Relaxed structures from a DFT study of Ge on Zr's site at the I2 stacking fault on (0001) in Zr (P63/mmc)

They can include metastable forms and reference structures, such as a clean host or a free molecule. Learned potentials proposed many of the starting structures, and made any amorphous part.

A guest at one site (GeZr119), relaxed in r2SCAN:
120
Lattice="9.7341 -5.62 0 0 11.24 0 -1.6224 -0.9367 25.819" pbc="T T T"
Zr 6.493 -3.751 2.561
Zr 1.62 -0.937 2.588
Zr 4.864 -0.93 2.569
Zr 8.102 -0.943 2.567
Zr -0.002 1.872 2.588
Zr 3.236 1.868 2.562
Zr 6.494 1.868 2.567
Zr 1.627 4.677 2.569
Zr 4.865 4.69 2.567
Zr 8.109 4.682 2.589
Zr -0.002 7.499 2.561
Zr 3.235 7.488 2.567
Zr 4.859 -2.807 5.124
Zr 4.874 2.814 5.124
Zr -0.001 5.611 5.124
Zr 8.117 -2.812 5.151
Zr -0.001 0 5.185
Zr 3.241 -0.004 5.152
Zr 6.488 -0.001 5.16
Zr 1.617 2.808 5.152
Zr 8.108 2.813 5.152
Zr 3.243 5.619 5.16
Zr 6.49 5.615 5.152
Zr 1.623 8.435 5.151
Zr 6.448 -3.729 7.695
Zr 8.117 -0.969 7.732
Zr 4.83 -0.935 7.733
Zr 3.28 1.893 7.697
Zr 6.505 1.896 7.733
Zr 1.605 4.65 7.733
Zr 4.895 4.686 7.733
Zr -0.005 7.448 7.695
Zr 3.219 7.514 7.732
Zr 1.546 -0.899 7.802
Zr -0.005 1.789 7.802
Zr 8.176 4.72 7.801
Zr 8.157 -2.902 10.303
Zr 4.871 -2.817 10.304
Ge -0.002 -0.001 10.324
Zr 3.132 0 10.302
Zr 6.484 -0.002 10.293
Zr 1.566 2.712 10.302
Zr 4.857 2.804 10.305
Zr 8.165 2.901 10.305
Zr -0.004 5.627 10.304
Zr 3.24 5.616 10.293
Zr 6.595 5.62 10.305
Zr 1.565 8.515 10.303
Zr 8.164 -4.708 12.818
Zr 1.579 0.912 12.82
Zr 0.005 9.425 12.818
Zr 3.295 -1.895 12.914
Zr 6.527 -1.878 12.87
Zr 4.85 0.919 12.868
Zr 8.112 0.972 12.868
Zr 3.221 3.741 12.868
Zr 6.45 3.724 12.917
Zr 0.007 3.801 12.914
Zr 4.897 6.539 12.868
Zr 1.637 6.591 12.87
Zr 6.516 -3.757 15.441
Zr 3.23 1.865 15.442
Zr 0.004 7.522 15.441
Zr 1.621 -0.932 15.458
Zr 4.881 -0.938 15.475
Zr 8.12 -0.922 15.476
Zr 0.004 1.87 15.458
Zr 6.485 1.87 15.475
Zr 1.628 4.696 15.475
Zr 4.862 4.681 15.475
Zr 8.124 4.69 15.46
Zr 3.262 7.493 15.476
Zr 8.115 -4.683 18.044
Zr 1.624 0.937 18.043
Zr 0.002 9.369 18.044
Zr 3.246 -1.87 18.069
Zr 6.491 -1.877 18.054
Zr 4.866 0.94 18.056
Zr 8.116 0.941 18.055
Zr 0.004 3.746 18.069
Zr 3.247 3.744 18.056
Zr 6.493 3.749 18.067
Zr 1.62 6.56 18.054
Zr 4.873 6.558 18.055
Zr 6.492 -3.747 20.63
Zr 1.622 -0.935 20.636
Zr 4.869 -0.936 20.638
Zr 8.112 -0.937 20.637
Zr 0.001 1.872 20.636
Zr 3.243 1.873 20.631
Zr 6.49 1.875 20.638
Zr 1.624 4.685 20.638
Zr 4.869 4.683 20.638
Zr 8.113 4.684 20.637
Zr 0.001 7.496 20.63
Zr 3.245 7.494 20.637
Zr 8.11 -4.687 23.22
Zr 3.242 -1.874 23.224
Zr 6.489 -1.876 23.221
Zr 1.622 0.936 23.218
Zr 4.866 0.937 23.22
Zr 8.111 0.935 23.218
Zr -0.002 3.745 23.224
Zr 3.244 3.745 23.22
Zr 6.49 3.747 23.227
Zr 1.62 6.558 23.221
Zr 4.865 6.557 23.218
Zr -0.004 9.367 23.22
Zr 6.492 -3.75 25.802
Zr -1.622 -0.936 25.813
Zr 1.62 -0.938 25.803
Zr 4.867 -0.937 25.803
Zr 8.111 -0.934 25.803
Zr -0.003 1.872 25.803
Zr 3.243 1.872 25.8
Zr 6.488 1.875 25.804
Zr 1.622 4.683 25.803
Zr 4.868 4.681 25.804
Zr -0.001 7.497 25.802
Zr 3.246 7.491 25.803

A guest at one site (GeZr119), relaxed in r2SCAN:
120
Lattice="9.7341 -5.62 0 0 11.24 0 -1.6224 -0.9367 25.819" pbc="T T T"
Zr 3.245 0 0.002
Zr 1.623 2.81 0.002
Zr 4.869 2.811 0.004
Zr 6.491 -3.746 2.583
Zr 1.634 -0.927 2.577
Zr 4.853 -0.927 2.576
Zr 8.12 -0.941 2.558
Zr 0.014 1.879 2.577
Zr 3.242 1.872 2.602
Zr 6.475 1.878 2.576
Zr 1.624 4.666 2.576
Zr 4.863 4.668 2.576
Zr 8.1 4.677 2.557
Zr 0.001 7.494 2.583
Zr 3.245 7.502 2.558
Zr 4.863 -2.772 5.138
Zr 8.149 -2.827 5.14
Zr -0.052 -0.03 5.115
Zr 6.537 -0.03 5.118
Zr 8.074 2.792 5.139
Zr 0.031 5.597 5.138
Zr 6.455 5.596 5.139
Zr 3.242 5.677 5.118
Zr 1.626 8.47 5.14
Zr 3.243 0.078 5.213
Zr 1.689 2.77 5.213
Zr 4.799 2.771 5.212
Zr 6.486 -3.748 7.708
Zr 8.149 -0.962 7.721
Zr 1.608 -0.859 7.714
Zr 4.873 -0.861 7.714
Zr 0.06 1.822 7.714
Zr 6.42 1.821 7.714
Ge 3.239 1.87 7.729
Zr 4.787 4.649 7.714
Zr 1.691 4.651 7.714
Zr 8.067 4.658 7.72
Zr -0.003 7.491 7.708
Zr 3.241 7.538 7.721
Zr 3.24 0.058 10.224
Zr 1.67 2.777 10.224
Zr 4.807 2.776 10.222
Zr 4.875 -2.768 10.292
Zr 8.139 -2.848 10.29
Zr -0.059 -0.034 10.322
Zr 6.537 -0.034 10.324
Zr 8.072 2.772 10.289
Zr 0.041 5.606 10.292
Zr 6.437 5.605 10.289
Zr 3.239 5.678 10.324
Zr 1.604 8.473 10.29
Zr 3.25 -1.849 12.848
Zr 0.023 3.739 12.848
Zr 6.476 3.739 12.848
Zr 8.102 -4.686 12.897
Zr 6.507 -1.879 12.899
Zr 1.631 0.942 12.856
Zr 4.866 0.941 12.856
Zr 8.13 0.934 12.899
Zr 3.249 3.744 12.856
Zr 1.627 6.575 12.899
Zr 4.874 6.574 12.899
Zr -0.007 9.36 12.897
Zr 6.494 -3.745 15.493
Zr 1.627 -0.93 15.46
Zr 4.87 -0.929 15.46
Zr 8.127 -0.94 15.472
Zr 0.008 1.874 15.46
Zr 3.249 1.876 15.455
Zr 6.489 1.876 15.46
Zr 1.631 4.682 15.46
Zr 4.869 4.682 15.46
Zr 8.105 4.68 15.47
Zr 0.004 7.496 15.493
Zr 3.25 7.508 15.472
Zr 8.116 -4.683 18.066
Zr 3.245 -1.87 18.059
Zr 6.49 -1.87 18.067
Zr 1.623 0.937 18.062
Zr 4.868 0.938 18.06
Zr 8.11 0.937 18.067
Zr 0.003 3.745 18.059
Zr 3.246 3.747 18.06
Zr 6.489 3.747 18.059
Zr 1.625 6.555 18.067
Zr 4.866 6.555 18.067
Zr 0.002 9.37 18.066
Zr 6.491 -3.746 20.645
Zr 1.624 -0.933 20.642
Zr 4.868 -0.935 20.64
Zr 8.114 -0.939 20.642
Zr 0.004 1.873 20.642
Zr 3.245 1.874 20.642
Zr 6.489 1.874 20.641
Zr 1.624 4.684 20.64
Zr 4.867 4.683 20.641
Zr 8.112 4.683 20.64
Zr 0.001 7.494 20.645
Zr 3.244 7.496 20.642
Zr 8.113 -4.683 23.227
Zr 3.243 -1.873 23.225
Zr 6.487 -1.873 23.228
Zr 1.623 0.937 23.232
Zr 4.867 0.938 23.226
Zr 8.111 0.937 23.228
Zr -0.001 3.745 23.225
Zr 3.245 3.746 23.226
Zr 6.491 3.747 23.226
Zr 1.621 6.554 23.228
Zr 4.867 6.556 23.228
Zr 0.001 9.368 23.227
Zr 6.491 -3.752 25.808
Zr 3.251 -3.743 25.807
Zr -1.616 -0.933 25.806
Zr 4.862 -0.933 25.806
Zr 6.491 1.868 25.808
Zr -1.616 4.687 25.807
Zr 1.623 4.677 25.806
Zr 4.863 4.687 25.808
Zr -0.004 7.498 25.808

A guest at one site (GeZr119), relaxed in r2SCAN:
120
Lattice="9.7341 -5.62 0 0 11.24 0 -1.6224 -0.9367 25.819" pbc="T T T"
Zr 3.244 0.08 0.048
Zr 1.691 2.769 0.048
Zr 4.798 2.77 0.049
Zr 6.489 -3.746 2.559
Zr 8.136 -0.951 2.556
Zr 1.629 -0.847 2.557
Zr 4.859 -0.848 2.556
Zr 0.081 1.834 2.557
Zr 6.407 1.834 2.556
Ge 3.242 1.872 2.553
Zr 1.695 4.632 2.556
Zr 4.791 4.632 2.556
Zr 8.085 4.668 2.556
Zr 0 7.493 2.559
Zr 3.245 7.521 2.556
Zr 4.861 -2.76 5.111
Zr 8.156 -2.832 5.11
Zr -0.051 -0.029 5.145
Zr 6.534 -0.028 5.147
Zr 3.243 0.084 5.056
Zr 1.694 2.767 5.056
Zr 4.794 2.768 5.056
Zr 8.064 2.787 5.111
Zr 0.04 5.59 5.111
Zr 6.445 5.59 5.111
Zr 3.242 5.672 5.147
Zr 1.626 8.479 5.11
Zr 6.485 -3.749 7.681
Zr 1.632 -0.928 7.703
Zr 4.844 -0.929 7.704
Zr 8.111 -0.941 7.71
Zr 0.013 1.877 7.703
Zr 3.241 1.871 7.687
Zr 6.468 1.879 7.703
Zr 1.618 4.659 7.704
Zr 4.862 4.662 7.703
Zr 8.102 4.678 7.71
Zr -0.004 7.49 7.681
Zr 3.24 7.495 7.71
Zr 4.865 -2.819 10.29
Zr 8.103 -2.811 10.288
Zr 0.002 0.001 10.301
Zr 3.241 -0.003 10.283
Zr 6.479 0 10.3
Zr 1.618 2.808 10.283
Zr 4.863 2.808 10.284
Zr 8.113 2.807 10.289
Zr -0.008 5.623 10.29
Zr 3.239 5.611 10.3
Zr 6.488 5.623 10.289
Zr 1.617 8.423 10.288
Zr 8.115 -4.679 12.887
Zr 3.25 -1.87 12.883
Zr 6.496 -1.873 12.888
Zr 1.627 0.939 12.893
Zr 4.872 0.94 12.89
Zr 8.118 0.94 12.889
Zr 0.005 3.749 12.883
Zr 3.25 3.749 12.89
Zr 6.496 3.751 12.885
Zr 1.626 6.562 12.888
Zr 4.873 6.56 12.889
Zr 0.005 9.368 12.887
Zr 6.496 -3.745 15.483
Zr 1.629 -0.934 15.483
Zr 4.872 -0.934 15.479
Zr 8.119 -0.935 15.481
Zr 0.006 1.878 15.483
Zr 3.25 1.876 15.486
Zr 6.495 1.877 15.482
Zr 1.627 4.686 15.479
Zr 4.873 4.686 15.482
Zr 8.118 4.687 15.479
Zr 0.005 7.498 15.483
Zr 3.25 7.499 15.481
Zr 8.113 -4.683 18.075
Zr 3.245 -1.873 18.074
Zr 6.49 -1.872 18.074
Zr 1.623 0.937 18.079
Zr 4.868 0.938 18.075
Zr 8.112 0.938 18.077
Zr 0.001 3.747 18.074
Zr 3.247 3.747 18.075
Zr 6.493 3.749 18.073
Zr 1.624 6.556 18.074
Zr 4.868 6.557 18.077
Zr 0.001 9.368 18.075
Zr 4.864 -0.934 20.648
Zr 1.623 4.679 20.648
Zr 8.117 4.686 20.649
Zr 6.488 -3.749 20.654
Zr 1.622 -0.937 20.664
Zr 8.114 -0.933 20.654
Zr 0 1.874 20.664
Zr 3.245 1.874 20.665
Zr 6.492 1.87 20.655
Zr 4.866 4.687 20.655
Zr -0.003 7.494 20.654
Zr 3.249 7.494 20.654
Zr 8.124 -4.678 23.238
Zr 3.232 -1.865 23.236
Zr 6.499 -1.879 23.226
Zr 4.854 0.942 23.237
Zr 0.001 3.731 23.236
Zr 3.243 3.733 23.237
Zr 6.478 3.74 23.226
Zr 1.622 6.568 23.226
Zr 0.011 9.375 23.238
Zr 1.621 0.936 23.257
Zr 8.112 0.937 23.256
Zr 4.868 6.557 23.256
Zr 6.532 -3.767 25.815
Zr 3.242 -3.7 25.814
Zr 4.911 -0.963 25.78
Zr 6.447 1.852 25.815
Zr -1.583 4.658 25.814
Zr 1.622 4.735 25.78
Zr 4.828 4.657 25.815
Zr 8.065 4.656 25.779
Zr 0.004 7.54 25.815

A guest at one site (GeZr119), relaxed in r2SCAN:
120
Lattice="9.7341 -5.62 0 0 11.24 0 -1.6224 -0.9367 25.819" pbc="T T T"
Zr 8.115 -0.984 2.539
Zr 1.553 -0.897 2.487
Zr 4.823 -0.918 2.537
Zr -0.001 1.793 2.487
Zr 6.527 1.9 2.538
Zr 1.616 4.636 2.537
Zr 4.909 4.703 2.538
Zr 8.179 4.722 2.486
Zr 3.206 7.52 2.539
Zr 6.443 -3.72 2.572
Zr 3.291 1.9 2.574
Zr -0.001 7.44 2.572
Zr 4.856 -2.806 5.126
Zr 8.123 -2.82 5.113
Zr -0.001 -0.001 5.095
Zr 3.229 -0.007 5.111
Zr 6.486 -0.001 5.095
Zr 1.609 2.8 5.111
Zr 4.877 2.815 5.127
Zr 8.112 2.822 5.112
Zr -0.002 5.608 5.126
Zr 3.242 5.618 5.095
Zr 6.5 5.614 5.112
Zr 1.619 8.444 5.113
Zr 6.492 -3.753 7.711
Zr 1.621 -0.941 7.694
Zr 4.864 -0.933 7.704
Zr 8.1 -0.94 7.704
Zr -0.005 1.874 7.694
Zr 3.234 1.867 7.709
Zr 6.489 1.864 7.705
Zr 1.624 4.679 7.704
Zr 4.859 4.687 7.705
Zr 8.104 4.679 7.691
Zr -0.004 7.498 7.711
Zr 3.236 7.485 7.704
Zr 4.863 -2.813 10.297
Zr 8.109 -2.812 10.301
Zr -0.008 -0.004 10.294
Zr 3.241 -0.003 10.298
Zr 6.485 -0.003 10.297
Zr 1.618 2.808 10.298
Zr 4.861 2.807 10.296
Zr 8.105 2.807 10.3
Zr -0.005 5.618 10.297
Zr 3.239 5.618 10.297
Zr 6.484 5.616 10.3
Zr 1.62 8.429 10.301
Zr 8.117 -4.683 12.896
Zr 3.251 -1.87 12.895
Zr 6.496 -1.871 12.894
Zr 1.624 0.938 12.89
Zr 4.871 0.939 12.893
Zr 8.117 0.939 12.893
Zr 3.249 3.749 12.893
Zr 6.494 3.749 12.898
Zr 0.006 3.751 12.895
Zr 1.627 6.561 12.894
Zr 4.872 6.56 12.893
Zr 0.003 9.371 12.896
Zr 6.492 -3.743 15.487
Zr 1.628 -0.933 15.486
Zr 4.873 -0.932 15.489
Zr 8.117 -0.934 15.488
Zr 0.006 1.877 15.486
Zr 3.249 1.876 15.486
Zr 6.492 1.874 15.487
Zr 1.629 4.686 15.489
Zr 4.869 4.686 15.487
Zr 8.116 4.686 15.49
Zr 0.004 7.494 15.487
Zr 3.249 7.497 15.488
Zr 8.113 -4.679 18.091
Zr 3.248 -1.868 18.082
Zr 6.485 -1.873 18.082
Zr 1.618 0.934 18.076
Zr 4.871 0.934 18.082
Zr 8.112 0.943 18.077
Zr 0.007 3.747 18.082
Zr 6.489 3.747 18.093
Zr 3.244 3.751 18.082
Zr 1.62 6.553 18.082
Zr 4.873 6.554 18.077
Zr 0.004 9.365 18.091
Zr 8.112 -0.948 20.645
Zr 3.255 1.879 20.645
Zr 3.235 7.499 20.645
Zr 6.502 -3.755 20.659
Zr 1.611 -0.942 20.659
Zr 4.868 -0.937 20.677
Zr -0.01 1.866 20.659
Zr 6.492 1.888 20.659
Zr 1.623 4.684 20.677
Zr 4.881 4.678 20.659
Zr 8.115 4.685 20.674
Zr -0.001 7.508 20.659
Zr 3.203 -1.853 23.24
Zr 6.493 -1.921 23.24
Zr 8.112 0.884 23.206
Zr 1.67 0.964 23.205
Zr 4.907 0.964 23.24
Zr -0.003 3.7 23.24
Zr 3.288 3.768 23.24
Zr 1.583 6.584 23.24
Zr 4.822 6.583 23.206
Zr 8.112 -4.764 23.29
Zr 6.559 3.787 23.29
Zr -0.07 9.407 23.29
Zr 6.498 -3.837 25.797
Zr 8.112 -0.966 25.796
Ge -1.621 -0.936 25.797
Zr 1.54 -0.898 25.797
Zr 4.868 -0.937 25.797
Zr -0.008 1.783 25.797
Zr 3.269 1.888 25.796
Zr 6.564 1.926 25.797
Zr 1.622 4.684 25.797
Zr 4.95 4.722 25.797
Zr -0.074 7.545 25.797
Zr 3.22 7.508 25.796
